Relaxed point defects in Y2MoO6 (C2/c)

Each is one defect in a periodic cell, named by the atoms that it adds and removes. Nearby atoms may have rearranged, and its site needn't be the most stable one. Unless it was free, the lattice is the bulk crystal's, which may come from another functional.

One interstitial Ag atom (AgMo8O48Y16, atomic moments summing to 0.9 μB), loosely relaxed in r2SCAN:
73
Lattice="6.4956 5.5154 5.0863 -6.4956 5.5154 -5.0863 -3.3945 0 10.1542" pbc="T T T"
Y -4.361 4.257 -3.12
O -6.005 5.329 -2.132
O -3.164 6.152 -2.022
O -3.327 3.251 -1.286
O -1.358 8.013 -0.817
Y -5.492 6.853 -0.626
O -0.994 2.555 -0.423
O -1.214 5.077 0.149
Mo -2.616 3.786 0.333
Ag -2.91 6.7 0.264
O -6.926 5.696 0.399
O -4.18 4.872 0.701
Y -0.437 1.167 1.268
Y -0.272 6.989 1.319
O -4.378 7.936 1.514
Y -6.046 4.236 1.915
O -2.372 3.013 1.976
O -1.908 8.399 2.043
Mo 1.8 3.955 2.279
O 0.531 5.184 2.525
O -2.195 5.903 2.706
O 0.151 2.633 2.93
O -7.666 5.299 2.947
Mo -3.508 7.102 2.94
O 0.662 7.963 3.217
O -4.925 6.085 3.294
O 2.454 3.231 3.823
Y -1.325 4.043 3.806
Y -1.295 9.812 3.805
O -5.047 3.258 3.887
O 2.403 6.101 4.399
O -3.161 7.984 4.448
Y -6.945 6.786 4.463
O -2.765 2.605 4.7
O 5.117 5.315 4.704
Mo 0.944 7.08 4.776
O -0.346 5.876 5.008
O -3.029 5.165 5.169
Mo -4.319 3.95 5.416
O -8.529 5.718 5.479
O -0.609 8.425 5.49
O -0.229 3.1 5.712
Y 3.495 4.32 5.721
O -5.767 4.94 5.782
O 1.641 7.742 6.316
O -5.761 7.764 6.264
Y -2.162 1.191 6.391
Y -2.033 6.982 6.361
O 1.516 5.003 6.933
O -4.042 3.087 6.979
O -3.527 8.426 7.133
O 4.272 5.697 7.244
Mo 0.128 3.933 7.298
O -1.161 5.134 7.56
O -3.784 5.859 7.652
Mo -5.051 7.096 7.79
O -1.478 2.586 8.052
Y 2.705 6.831 8.247
O -1.007 7.929 8.276
O 0.799 3.277 8.852
Y -2.947 4.033 8.927
Y -2.97 9.834 8.906
O 0.734 6.089 9.488
O 3.429 5.317 9.755
Mo -0.704 7.088 9.846
O -1.982 5.873 10.114
O -2.294 8.438 10.59
Y 1.845 4.261 10.755
O -1.831 3.088 10.873
O -0.016 7.779 11.378
O -0.126 4.908 12.066
O 2.576 5.697 12.319
Y 0.99 6.81 13.315

One interstitial Ag atom (AgMo20O120Y40, charge +2, atomic moments summing to 0.9 μB), loosely relaxed in r2SCAN:
181
Lattice="9.8901 -5.5154 -5.0679 -4.7983 -5.5154 -10.1634 3.3945 11.0309 -10.1542" pbc="T T T"
Ag 7.924 -1.131 -24.086
O 6.4 0.2 -23.325
Y 4.728 1.299 -22.282
O 3.453 3.215 -21.544
Y 7.173 -1.242 -21.381
Y 9.747 1.273 -20.858
O 5.388 -0.189 -20.743
O 5.743 2.606 -20.749
Mo 4.171 3.952 -20.033
O 8.129 0.191 -19.88
O 7.796 -2.621 -19.799
Y 3.814 -1.304 -19.686
O 2.714 4.952 -19.668
O 8.273 3.086 -19.622
O 1.849 2.268 -19.124
Y 6.332 -4.046 -18.997
Y 6.335 1.199 -19.017
O 10.78 2.25 -18.97
O 1.808 -0.545 -18.5
O 4.39 3.081 -18.476
Y 0.87 4.312 -18.355
Y 8.889 -1.309 -18.324
O 4.872 -2.6 -18.18
O 4.544 0.202 -18.184
Mo 8.542 3.963 -18.081
O 7.252 5.165 -17.838
O 4.578 -5.159 -17.699
Mo 3.281 -3.953 -17.449
O 7.277 -0.212 -17.365
O 6.945 2.603 -17.345
O -0.84 5.229 -17.295
O 7.431 -3.084 -17.061
O 10.019 0.52 -17.084
Y 2.96 1.258 -17.144
O 1.85 6.113 -17.083
O -0.821 2.372 -17.044
O 1.096 -2.257 -16.576
O 9.233 3.221 -16.553
Y 5.518 -6.975 -16.535
Y 5.497 -1.2 -16.484
O 1.754 3.258 -16.473
Y 5.487 4.026 -16.499
O 3.566 -3.087 -15.891
O 0.976 0.539 -15.931
Y 8.015 1.251 -15.843
O 4.047 -8.424 -15.726
O 4.032 2.597 -15.659
O 11.812 5.171 -15.735
O 3.705 -0.204 -15.634
Mo 7.721 -3.967 -15.517
Mo -0.474 1.503 -15.517
O 6.413 -5.162 -15.275
O -1.786 0.319 -15.266
O 6.401 5.873 -15.29
O 3.747 -5.868 -15.169
O 3.738 5.159 -15.158
Mo 2.436 -7.047 -14.938
Mo 2.448 3.949 -14.921
O 6.116 -2.592 -14.785
O 6.434 0.207 -14.821
Y 10.053 4.198 -14.692
Y 2.123 -1.29 -14.613
O 6.596 3.141 -14.554
O 6.532 -7.889 -14.501
O 1.007 -6.072 -14.519
O -1.604 -2.44 -14.549
O 9.183 -0.585 -14.529
O 0.995 4.931 -14.549
Y 4.761 -9.48 -13.973
Y 4.661 -4.01 -13.953
O 8.412 -3.256 -13.994
Y 4.644 1.185 -13.956
O 0.23 2.247 -14.014
Y 4.642 7.004 -13.964
O 0.902 -3.26 -13.915
O 9.038 2.221 -13.9
O 2.793 -7.957 -13.396
O 0.124 -0.566 -13.393
O 2.726 3.08 -13.368
Y 7.175 -1.282 -13.286
O 8.327 4.962 -13.347
O 3.186 -2.602 -13.102
O 2.862 0.197 -13.092
O 11.28 2.89 -13.073
O 3.192 8.431 -13.122
Mo 6.903 -7.005 -12.955
Mo -1.323 -1.548 -13.004
Mo 6.841 3.967 -12.974
O 5.583 -5.834 -12.712
O -2.624 -0.347 -12.745
O 5.583 5.21 -12.712
O 2.906 -5.166 -12.629
O 11.064 0.34 -12.601
O 2.895 5.852 -12.629
Mo 1.614 -3.953 -12.387
Mo 9.767 1.552 -12.35
Mo 1.575 7.028 -12.378
O -2.911 -2.902 -12.261
O 5.593 -0.182 -12.282
O 5.292 2.637 -12.284
O 5.298 -8.402 -12.182
Y 1.272 1.269 -12.078
O 0.17 -4.953 -12.006
O 5.744 -3.073 -12
O 8.326 0.567 -11.969
O 5.693 7.998 -11.943
Y 3.87 9.852 -11.552
O -0.614 -2.249 -11.48
O 7.573 3.261 -11.464
Y 3.814 -6.968 -11.397
O 8.241 -2.249 -11.364
Y 3.811 -1.182 -11.416
O 0.04 3.232 -11.36
Y 3.787 4.021 -11.416
O 7.499 6.059 -10.881
O 7.472 -4.937 -10.824
Y -1.815 -4.211 -10.782
O 1.872 -3.093 -10.819
O -0.724 0.56 -10.837
Y 6.335 1.291 -10.753
O 10.061 2.426 -10.789
O 1.834 7.857 -10.815
O 2.342 2.591 -10.581
O 2.02 -0.206 -10.548
Mo 6.078 7.021 -10.487
Mo 6.02 -3.95 -10.449
O 4.726 -5.157 -10.195
O 4.689 5.935 -10.209
O 2.072 -5.872 -10.089
O 10.235 -0.345 -10.073
O 2.042 5.136 -10.077
Mo 8.928 -1.537 -9.841
Mo 0.735 3.936 -9.833
O -3.437 -5.202 -9.729
O 4.43 -2.592 -9.718
O 4.75 0.218 -9.746
O 4.289 8.56 -9.615
Y 0.434 -1.274 -9.546
O 7.48 -0.555 -9.452
O 4.895 3.106 -9.492
Y 2.963 -4.009 -8.886
O 6.715 -3.256 -8.913
Y 2.955 1.187 -8.877
O -0.824 -3.226 -8.827
O 7.37 2.268 -8.809
Y 2.915 6.907 -8.847
O 6.611 -6.095 -8.282
O 9.216 -2.423 -8.298
O -1.557 -0.526 -8.312
O 1.022 3.065 -8.284
Y 5.493 -1.263 -8.226
O 9.383 -5.29 -8.003
O 1.48 -2.607 -8.023
O 1.172 0.195 -8.005
Mo 5.175 3.957 -7.926
O 3.869 5.153 -7.671
O 1.184 -5.165 -7.559
Mo -0.078 -3.928 -7.314
O 3.905 -0.201 -7.207
O 3.592 2.605 -7.19
Y 7.749 -4.234 -7.029
Y -0.408 1.298 -6.999
O 4.038 -3.083 -6.923
O 6.641 0.566 -6.899
O -2.304 -2.223 -6.379
O 6.544 -2.24 -6.289
Y 2.113 -1.175 -6.334
Y 2.113 4.015 -6.333
O 5.74 -4.957 -5.752
O 0.184 -3.084 -5.742
Y 4.648 1.294 -5.69
O 0.325 -0.195 -5.465
O 0.652 2.607 -5.505
Mo 4.292 -3.944 -5.367
O 3.068 0.205 -4.675
O 2.744 -2.606 -4.623
Y -1.267 -1.275 -4.466
O 5.056 -3.242 -3.857
Y 1.285 1.225 -3.824
Y 3.832 -1.26 -3.152
O 2.245 -0.179 -2.141

One interstitial B atom (BMo8O48Y16, charge +3), loosely relaxed in r2SCAN:
73
Lattice="6.4956 5.5154 5.0863 -6.4956 5.5154 -5.0863 -3.3945 0 10.1542" pbc="T T T"
Y -4.253 4.359 -3.218
O -6.328 4.869 -2.7
O -3.379 6.098 -1.891
O -3.385 3.332 -1.267
O -1.535 7.76 -0.72
O -1.135 2.487 -0.499
Y -5.118 6.932 -0.454
O -1.361 5.074 0.036
O -6.768 5.699 0.223
Mo -2.686 3.928 0.312
O 0.648 8.71 0.673
O -4.043 5.027 0.757
Y -0.424 1.313 1.27
Y -0.424 6.842 1.269
B -0.424 9.563 1.268
O -3.976 7.82 1.419
Y -6.051 4.229 1.847
O -2.262 3.115 1.873
O -1.495 8.709 1.864
Mo 1.838 3.928 2.228
O 0.514 5.076 2.503
O -2.106 5.946 2.621
O -7.63 5.357 2.827
Mo -3.542 6.949 2.922
O 0.287 2.487 3.037
O -4.983 6.003 3.245
O 0.686 7.762 3.259
O 2.536 3.332 3.807
Y -1.2 3.991 3.836
O -5.076 3.247 3.871
Y -1.395 9.83 3.899
O -3.12 8 4.295
O 2.53 6.097 4.428
Y -6.932 6.858 4.435
O -2.729 2.662 4.689
Mo 0.985 7.011 4.809
O -3.03 5.229 5.046
O -0.299 5.793 5.08
O 5.481 4.87 5.238
Mo -4.315 3.993 5.333
O -8.439 5.818 5.437
O -0.643 8.38 5.53
O -5.746 5.014 5.713
O -0.067 3.066 5.807
Y 3.405 4.359 5.757
Y -2.121 1.19 6.346
Y -2.121 6.97 6.347
O 1.747 7.866 6.252
O -5.989 7.866 6.439
O -4.175 3.066 6.886
O 1.504 5.013 6.981
O -3.599 8.38 7.162
O 4.195 5.818 7.255
Mo 0.072 3.993 7.36
O -1.212 5.229 7.648
O -3.944 5.793 7.613
Mo -5.228 7.011 7.884
O -1.514 2.662 8.003
Y 2.69 6.858 8.257
O -1.123 8 8.397
O 0.832 3.247 8.823
Y -2.848 9.83 8.791
Y -3.043 3.991 8.856
O 0.74 6.003 9.447
Mo -0.701 6.95 9.77
O 3.389 5.357 9.866
O -2.136 5.946 10.072
O -1.981 3.116 10.821
Y 1.808 4.229 10.846
O -0.267 7.82 11.274
O -0.198 5.027 11.937
O 2.525 5.7 12.467
Y 0.875 6.932 13.146

One interstitial B atom (BMo8O48Y16, charge +1, atomic moments summing to 1.8 μB), loosely relaxed in r2SCAN:
73
Lattice="6.4956 5.5154 5.0863 -6.4956 5.5154 -5.0863 -3.3945 0 10.1542" pbc="T T T"
Y -4.363 4.229 -3.096
O -5.949 5.294 -2.144
O -3.197 6.082 -1.834
O -3.281 3.302 -1.197
O -1.393 7.969 -0.678
Y -5.202 6.751 -0.579
O -1.01 2.66 -0.342
O -1.281 5.219 0.088
Mo -2.596 4.021 0.327
O -6.858 5.739 0.36
O -4.082 4.988 0.675
Y -0.394 1.138 1.26
Y -0.354 6.994 1.286
O -4.226 7.79 1.338
Y -6.137 4.243 1.835
O -2.4 3.15 1.885
O -1.842 8.431 2.064
Mo 1.597 3.657 2.324
O 0.378 5.07 2.501
O -2.19 5.897 2.6
Mo -3.518 7.066 2.834
O -7.688 5.372 2.887
O 0.107 2.529 3.035
O 0.75 7.919 3.124
O -4.923 6.037 3.244
O 2.521 3.212 3.832
Y -1.306 4.094 3.81
Y -1.313 9.876 3.759
O -5.377 3.185 3.975
O 2.411 6.11 4.416
O -3.237 7.989 4.354
Y -6.969 6.808 4.465
O -2.98 2.679 4.615
O 5.175 5.303 4.722
Mo 0.938 7.085 4.731
O -0.36 5.887 5.004
O -3.038 5.177 5.178
O -0.621 8.447 5.336
Mo -4.297 3.946 5.458
O -8.514 5.665 5.473
Y 3.545 4.21 5.678
O -0.301 3.107 5.755
O -5.805 4.864 5.789
Y -2.132 1.208 6.338
Y -2.138 7.052 6.256
O 1.601 7.785 6.291
O -5.866 7.719 6.379
O 1.521 4.931 6.92
O -4.112 3.135 7.021
O -3.624 8.457 7.137
O 4.262 5.733 7.195
Mo 0.046 3.981 7.309
O -1.218 5.201 7.575
O -3.84 5.892 7.705
Mo -5.145 7.087 7.927
O -1.079 8.061 7.919
O -1.556 2.629 8.043
Y 2.645 6.758 8.156
O 0.739 3.272 8.838
Y -2.975 9.863 8.806
Y -2.879 4.102 9.003
O 0.708 6.164 9.467
Mo -0.46 7.551 9.55
O 3.408 5.352 9.74
O -1.755 5.912 10.348
O -2.02 8.461 10.369
Y 1.814 4.246 10.743
O -1.905 2.961 10.813
B -0.791 5.973 11.353
O -0.28 7.236 11.668
O -0.222 4.893 11.951
O 2.568 5.75 12.295
Y 1.067 6.828 13.456

One interstitial B atom (BMo8O48Y16, charge -1), loosely relaxed in r2SCAN:
73
Lattice="6.4956 5.5154 5.0863 -6.4956 5.5154 -5.0863 -3.3945 0 10.1542" pbc="T T T"
Y -4.345 4.194 -3.136
O -5.945 5.27 -2.168
O -3.22 6.064 -1.851
O -3.299 3.295 -1.2
Y -5.175 6.731 -0.598
O -1.433 7.951 -0.647
O -1.009 2.637 -0.341
O -1.258 5.2 0.088
Mo -2.602 4.005 0.332
O -6.856 5.752 0.34
O -4.101 4.991 0.675
Y -0.391 1.121 1.249
Y -0.336 6.999 1.255
O -4.221 7.785 1.319
Y -6.134 4.242 1.846
O -2.405 3.153 1.907
O -1.849 8.426 2.075
Mo 1.593 3.645 2.298
O 0.399 5.061 2.512
O -2.186 5.884 2.595
Mo -3.5 7.075 2.834
O -7.683 5.41 2.873
O 0.109 2.518 3.015
O 0.722 7.908 3.135
O -4.924 6.052 3.244
O 2.534 3.206 3.805
Y -1.333 4.091 3.832
Y -1.298 9.859 3.763
O -5.332 3.22 3.875
O 2.428 6.097 4.422
O -3.221 7.956 4.388
Y -6.949 6.819 4.453
O -2.923 2.631 4.618
O 5.184 5.284 4.71
Mo 0.946 7.084 4.737
O -0.366 5.896 5.018
O -2.983 5.105 5.212
Mo -4.367 3.932 5.414
O -0.623 8.454 5.361
O -8.506 5.685 5.454
O -0.273 3.131 5.741
Y 3.544 4.208 5.676
O -5.836 4.912 5.757
Y -2.14 1.224 6.315
Y -2.138 7.04 6.303
O 1.611 7.774 6.302
O -5.91 7.739 6.382
O 1.542 4.935 6.939
O -4.166 3.132 7.03
O -3.651 8.465 7.147
O 4.272 5.728 7.195
Mo 0.051 3.983 7.309
O -1.195 5.222 7.601
O -3.831 5.919 7.705
Mo -5.169 7.105 7.932
O -1.54 2.648 8.017
O -1.121 8.151 7.968
Y 2.661 6.781 8.177
Y -2.931 9.848 8.803
O 0.75 3.285 8.854
Y -2.924 4.107 8.941
O 0.79 6.218 9.553
Mo -0.425 7.564 9.59
O 3.427 5.32 9.741
O -1.753 5.905 10.328
O -2.116 8.46 10.415
Y 1.813 4.248 10.747
O -1.918 2.982 10.778
B -0.823 5.969 11.357
O -0.375 7.229 11.742
O -0.22 4.883 11.929
O 2.577 5.75 12.291
Y 1.07 6.831 13.44

One interstitial B atom (BMo8O48Y16, atomic moments summing to 0.9 μB), loosely relaxed in r2SCAN:
73
Lattice="6.4956 5.5154 5.0863 -6.4956 5.5154 -5.0863 -3.3945 0 10.1542" pbc="T T T"
Y -4.358 4.188 -3.13
O -5.938 5.279 -2.156
O -3.197 6.077 -1.837
O -3.293 3.298 -1.188
O -1.427 7.965 -0.675
Y -5.198 6.742 -0.587
O -1.018 2.656 -0.339
O -1.285 5.215 0.09
Mo -2.602 4.017 0.331
O -6.862 5.744 0.344
O -4.083 4.99 0.678
Y -0.387 1.126 1.247
Y -0.322 7.001 1.265
O -4.217 7.786 1.337
Y -6.156 4.233 1.847
O -2.405 3.147 1.889
O -1.839 8.424 2.063
Mo 1.593 3.655 2.307
O 0.379 5.066 2.506
O -2.189 5.888 2.608
Mo -3.504 7.066 2.839
O -7.684 5.415 2.877
O 0.107 2.517 3.027
O 0.734 7.914 3.138
O -4.919 6.058 3.253
O 2.511 3.21 3.825
Y -1.324 4.085 3.834
Y -1.3 9.861 3.757
O -5.328 3.225 3.869
O 2.419 6.102 4.414
O -3.224 7.976 4.367
Y -6.972 6.822 4.457
O -2.934 2.641 4.614
O 5.187 5.291 4.707
Mo 0.945 7.074 4.734
O -0.349 5.878 5.021
O -2.999 5.115 5.214
O -0.624 8.439 5.347
Mo -4.364 3.933 5.415
O -8.506 5.669 5.462
Y 3.557 4.206 5.669
O -0.278 3.117 5.756
O -5.832 4.894 5.758
Y -2.142 1.224 6.321
Y -2.123 7.047 6.304
O 1.612 7.783 6.281
O -5.894 7.731 6.383
O 1.535 4.935 6.932
O -4.173 3.132 7.026
O -3.649 8.451 7.139
O 4.273 5.727 7.191
Mo 0.054 3.991 7.312
O -1.192 5.224 7.595
O -3.842 5.902 7.712
Mo -5.155 7.093 7.923
O -1.554 2.652 8.027
O -1.107 8.154 7.959
Y 2.662 6.781 8.17
O 0.741 3.284 8.847
Y -2.931 9.848 8.802
Y -2.906 4.101 8.964
O 0.776 6.213 9.535
Mo -0.413 7.573 9.593
O 3.424 5.329 9.732
O -1.763 5.898 10.334
O -2.096 8.453 10.406
Y 1.817 4.254 10.742
O -1.924 2.957 10.796
B -0.822 5.967 11.353
O -0.363 7.226 11.737
O -0.223 4.879 11.928
O 2.578 5.741 12.285
Y 1.083 6.832 13.433

One interstitial B atom (BMo8O48Y16, charge +2, atomic moments summing to 0.9 μB), loosely relaxed in r2SCAN:
73
Lattice="6.4956 5.5154 5.0863 -6.4956 5.5154 -5.0863 -3.3945 0 10.1542" pbc="T T T"
Y -4.365 4.238 -3.092
O -5.954 5.315 -2.14
O -3.193 6.08 -1.834
O -3.27 3.305 -1.183
O -1.407 7.982 -0.696
Y -5.179 6.701 -0.538
O -0.989 2.665 -0.329
O -1.265 5.221 0.104
Mo -2.577 4.017 0.338
O -6.851 5.728 0.366
O -4.062 4.988 0.694
Y -0.414 1.107 1.243
Y -0.375 7.062 1.233
O -4.211 7.792 1.32
Y -6.133 4.226 1.845
O -2.36 3.155 1.907
O -1.845 8.449 2.052
Mo 1.526 3.691 2.362
O 0.45 5.094 2.503
O -2.151 5.911 2.611
Mo -3.501 7.067 2.823
O -7.687 5.365 2.883
O 0.157 2.563 3.029
O 0.752 7.91 3.113
O -4.902 6.035 3.231
O 2.542 3.185 3.75
Y -1.317 9.873 3.764
Y -1.386 4.097 3.866
O -5.382 3.177 3.985
O -3.23 7.995 4.338
O 2.401 6.097 4.412
Y -6.949 6.787 4.448
O -2.983 2.68 4.623
O 5.169 5.305 4.724
Mo 0.937 7.095 4.733
O -0.355 5.88 4.983
O -3.051 5.177 5.179
O -0.611 8.439 5.333
Mo -4.315 3.943 5.466
O -8.515 5.68 5.473
O -0.308 3.1 5.745
Y 3.534 4.231 5.688
O -5.813 4.866 5.789
Y -2.136 1.198 6.348
Y -2.14 7.052 6.252
O 1.621 7.788 6.286
O -5.854 7.706 6.356
O 1.515 4.93 6.916
O -4.127 3.133 7.025
O -3.623 8.455 7.13
O 4.251 5.733 7.2
Mo 0.043 3.976 7.306
O -1.22 5.196 7.566
O -3.844 5.885 7.696
Mo -5.145 7.084 7.907
O -1.076 8.051 7.914
O -1.561 2.626 8.058
Y 2.628 6.751 8.167
O 0.737 3.267 8.831
Y -2.978 9.861 8.799
Y -2.886 4.116 8.976
O 0.696 6.15 9.475
Mo -0.466 7.547 9.547
O 3.412 5.352 9.746
O -1.769 5.909 10.345
O -2.02 8.465 10.369
Y 1.819 4.244 10.734
O -1.893 2.985 10.879
B -0.804 5.971 11.344
O -0.277 7.221 11.665
O -0.286 4.879 11.983
O 2.552 5.743 12.296
Y 1.066 6.839 13.458

One interstitial N atom (Mo8NO48Y16, charge -3), loosely relaxed in r2SCAN:
73
Lattice="6.4956 5.5154 5.0863 -6.4956 5.5154 -5.0863 -3.3945 0 10.1542" pbc="T T T"
Y -4.391 4.121 -3.174
O -5.969 5.196 -2.147
O -3.247 6.071 -1.939
O -3.209 3.252 -1.363
Y -5.209 6.738 -0.685
O -1.465 7.878 -0.724
O -1.084 2.491 -0.38
O -1.374 5.069 0.063
Mo -2.665 3.842 0.285
O -6.814 5.725 0.383
O -4.078 4.89 0.562
N -3.669 7.339 0.929
Y -0.375 1.116 1.269
Y -0.494 6.886 1.258
O -2.3 3.117 1.931
Y -5.967 4.287 1.88
O -1.645 8.497 2.079
Mo 1.807 3.917 2.202
O 0.494 5.104 2.447
Mo -3.491 7.219 2.64
O -2.121 5.938 2.718
O -7.635 5.167 2.903
O 0.172 2.557 3.004
O -5.008 6.301 3.137
O 0.814 7.791 3.245
O 2.526 3.214 3.692
O -4.935 3.284 3.755
Y -1.258 4.085 3.798
Y -1.335 9.775 3.849
O 2.449 5.949 4.4
Y -6.966 6.763 4.417
O -3.044 8.073 4.508
O -2.671 2.637 4.71
O 5.193 5.237 4.663
Mo 1.027 6.996 4.822
O -0.412 5.895 4.908
O -3.083 5.172 5.142
Mo -4.313 3.923 5.361
O -8.503 5.605 5.466
O -0.477 8.38 5.579
Y 3.612 4.116 5.679
O -5.812 4.833 5.709
O 0.067 3.193 5.927
O 1.983 7.98 6.059
Y -2.081 6.982 6.257
O -5.819 7.681 6.309
Y -2.138 1.132 6.367
O -4.103 3.015 6.907
O 1.205 5.76 6.858
O 4.306 5.713 7.184
O -3.571 8.34 7.203
Mo 0.364 4.213 7.377
O 2.259 3.657 7.542
O -1.295 5.034 7.493
O -3.917 5.758 7.656
Mo -5.152 7.011 7.871
O -1.851 2.265 8.189
Y 2.793 6.867 8.176
O -1.032 7.845 8.32
Y -2.952 3.919 8.861
Y -2.935 9.74 8.868
O 0.306 3.459 9.051
O 0.717 6.062 9.468
O 3.461 5.403 9.735
Mo -0.784 6.956 9.854
O -2.073 5.732 10.084
Y 1.961 4.08 10.621
O -2.347 8.309 10.572
O -1.92 2.957 10.875
O -0.068 7.666 11.376
O -0.152 4.885 11.944
O 2.582 5.58 12.256
Y 1.038 6.702 13.284

One interstitial N atom (Mo8NO48Y16, charge +3), loosely relaxed in r2SCAN:
73
Lattice="6.4956 5.5154 5.0863 -6.4956 5.5154 -5.0863 -3.3945 0 10.1542" pbc="T T T"
Y -4.203 4.421 -3.088
O -5.882 5.293 -2.05
O -3.196 6.076 -1.843
O -3.418 3.223 -1.209
O -1.385 7.839 -0.703
Y -5.166 6.796 -0.581
O -1.103 2.539 -0.434
O -1.379 5.054 0.047
Mo -2.696 3.869 0.336
O -6.803 5.736 0.412
O -4.049 4.973 0.765
O 0.524 8.74 0.778
Y -0.425 1.145 1.269
Y -0.422 6.648 1.272
N -0.419 9.481 1.271
O -3.829 7.807 1.431
O -1.36 8.742 1.768
O -2.342 3.054 1.907
Y -6.091 4.233 1.95
Mo 1.851 3.869 2.2
O 0.532 5.049 2.492
O -2.097 5.923 2.626
O -7.708 5.357 2.902
Mo -3.565 6.911 2.936
O 0.253 2.533 2.974
O -5.05 6.01 3.235
O 0.531 7.824 3.247
O 2.571 3.22 3.743
Y -1.195 3.982 3.829
O -5.099 3.197 3.899
Y -1.234 9.919 3.957
O -3.078 7.999 4.252
O 2.348 6.07 4.382
Y -6.99 6.844 4.462
O 5.035 5.303 4.586
O -2.735 2.676 4.689
Mo 0.891 7.062 4.805
O -3.081 5.252 5.026
O -0.375 5.83 5.086
Mo -4.336 3.987 5.341
O -8.518 5.698 5.463
Y 3.364 4.416 5.622
O -0.661 8.418 5.57
O -5.772 5.005 5.719
O -0.052 3.09 5.791
Y -2.12 1.227 6.346
Y -2.124 6.962 6.347
O 1.688 7.827 6.273
O -5.936 7.835 6.421
O -4.193 3.098 6.904
O 1.53 5 6.968
O -3.586 8.421 7.127
O 4.274 5.694 7.227
Mo 0.093 3.987 7.348
O -3.871 5.839 7.615
O -1.165 5.251 7.669
Mo -5.136 7.073 7.891
O -1.512 2.675 8.004
Y 2.749 6.844 8.227
O -1.167 7.998 8.437
Y -3.011 9.923 8.738
O 0.852 3.202 8.795
Y -3.047 3.987 8.862
O 0.806 6.008 9.452
O 3.465 5.357 9.79
Mo -0.676 6.915 9.755
O -2.143 5.927 10.069
Y 1.849 4.235 10.744
O -1.899 3.056 10.783
O -0.405 7.81 11.258
O -0.193 4.979 11.927
O 2.56 5.74 12.279
Y 0.923 6.805 13.271

One interstitial N atom (Mo8NO48Y16, charge -2, atomic moments summing to 0.8 μB), loosely relaxed in r2SCAN:
73
Lattice="6.4956 5.5154 5.0863 -6.4956 5.5154 -5.0863 -3.3945 0 10.1542" pbc="T T T"
Y -4.377 4.157 -3.166
O -5.986 5.209 -2.165
O -3.243 6.042 -1.906
O -3.231 3.244 -1.308
Y -5.239 6.735 -0.7
O -1.466 7.882 -0.697
O -1.028 2.511 -0.421
O -1.34 5.085 0.066
Mo -2.632 3.868 0.296
O -6.817 5.708 0.374
O -4.063 4.87 0.636
N -3.776 7.332 0.984
Y -0.414 1.116 1.259
Y -0.428 6.905 1.268
O -2.29 3.055 1.891
Y -6.029 4.246 1.885
O -1.639 8.449 2.092
Mo 1.832 3.914 2.188
O 0.532 5.107 2.46
O -2.121 5.879 2.665
Mo -3.489 7.106 2.766
O -7.644 5.246 2.91
O 0.198 2.558 2.956
O -4.981 6.186 3.234
O 0.816 7.818 3.235
O 2.556 3.178 3.668
O -4.953 3.286 3.77
Y -1.228 4.034 3.81
Y -1.328 9.782 3.823
O 2.433 5.945 4.422
Y -6.949 6.794 4.432
O -3.146 8.026 4.443
O -2.687 2.618 4.668
O 5.196 5.254 4.657
Mo 1.015 6.991 4.797
O -0.409 5.892 4.923
O -3.056 5.168 5.138
Mo -4.31 3.936 5.354
O -8.496 5.658 5.466
O -0.571 8.399 5.536
Y 3.657 4.068 5.663
O -5.797 4.854 5.732
O -0.046 3.163 5.824
O 1.854 7.916 6.129
Y -2.11 1.17 6.346
Y -2.1 6.992 6.287
O -5.835 7.701 6.345
O -4.066 3.031 6.901
O 1.203 5.55 6.941
O 4.271 5.677 7.18
O -3.571 8.378 7.201
O 2.222 3.391 7.327
Mo 0.219 4.111 7.352
O -1.322 5.091 7.487
O -3.915 5.797 7.663
Mo -5.174 7.02 7.897
O -1.613 2.457 8.064
Y 2.751 6.836 8.185
O -1.013 7.9 8.301
Y -2.941 3.949 8.846
Y -2.92 9.782 8.865
O 0.451 3.498 9.048
O 0.732 6.144 9.518
O 3.442 5.367 9.734
Mo -0.776 7.023 9.859
O -2.045 5.775 10.073
O -2.33 8.355 10.56
Y 1.925 4.161 10.713
O -1.878 3.006 10.825
O -0.086 7.702 11.418
O -0.117 4.894 11.961
O 2.614 5.654 12.28
Y 1.03 6.73 13.291

One interstitial N atom (Mo8NO48Y16, atomic moments summing to 0.8 μB), loosely relaxed in r2SCAN:
73
Lattice="6.4956 5.5154 5.0863 -6.4956 5.5154 -5.0863 -3.3945 0 10.1542" pbc="T T T"
Y -4.387 4.28 -3.152
O -5.964 5.394 -2.128
O -3.205 6.136 -1.978
O -3.259 3.321 -1.274
O -1.511 7.958 -0.695
Y -5.31 6.945 -0.601
O -0.987 2.619 -0.465
O -1.047 5.106 0.088
Mo -2.4 3.848 0.221
N -3.583 5.499 0.421
O -6.79 5.713 0.428
O -4.262 4.454 0.829
Y -0.414 1.202 1.293
Y -0.411 7.019 1.251
O -4.318 7.952 1.432
O -2.288 3.035 1.845
Y -6.234 4.142 2.016
O -1.906 8.424 2.092
Mo 1.805 4.011 2.228
O 0.548 5.24 2.484
O -2.175 5.893 2.601
Mo -3.498 7.098 2.832
O 0.209 2.675 2.917
O -7.725 5.338 2.964
O -4.928 6.061 3.155
O 0.662 8.024 3.266
O 2.482 3.32 3.777
Y -1.302 4.051 3.775
Y -1.224 9.845 3.806
O -5.082 3.225 3.899
O 2.41 6.165 4.397
O -3.257 7.913 4.404
Y -6.931 6.826 4.463
O -2.749 2.614 4.639
O 5.123 5.358 4.681
Mo 0.914 7.068 4.793
O -0.384 5.861 4.97
O -3.039 5.162 5.125
Mo -4.336 3.965 5.391
O -8.523 5.754 5.482
O -0.712 8.429 5.496
O -0.207 3.1 5.689
Y 3.543 4.259 5.7
O -5.775 4.975 5.741
Y -2.106 1.192 6.337
Y -2.131 6.991 6.334
O -5.842 7.809 6.344
O 1.487 7.638 6.409
O -4.041 3.113 6.949
O 1.552 4.975 6.906
O 4.305 5.709 7.227
O -3.573 8.451 7.186
Mo 0.143 3.944 7.271
O -1.156 5.156 7.516
O -3.839 5.887 7.655
Mo -5.142 7.103 7.88
O -1.457 2.595 8.003
Y 2.71 6.798 8.234
O -1.051 7.961 8.269
Y -2.86 4.088 8.85
O 0.775 3.313 8.852
Y -2.999 9.858 8.9
O 0.737 6.117 9.47
O 3.467 5.303 9.753
Mo -0.698 7.119 9.838
O -1.956 5.902 10.081
O -2.342 8.464 10.585
O -1.845 3.145 10.816
Y 1.86 4.248 10.758
O -0.037 7.816 11.381
O -0.115 4.976 12.023
O 2.584 5.739 12.282
Y 0.994 6.796 13.26
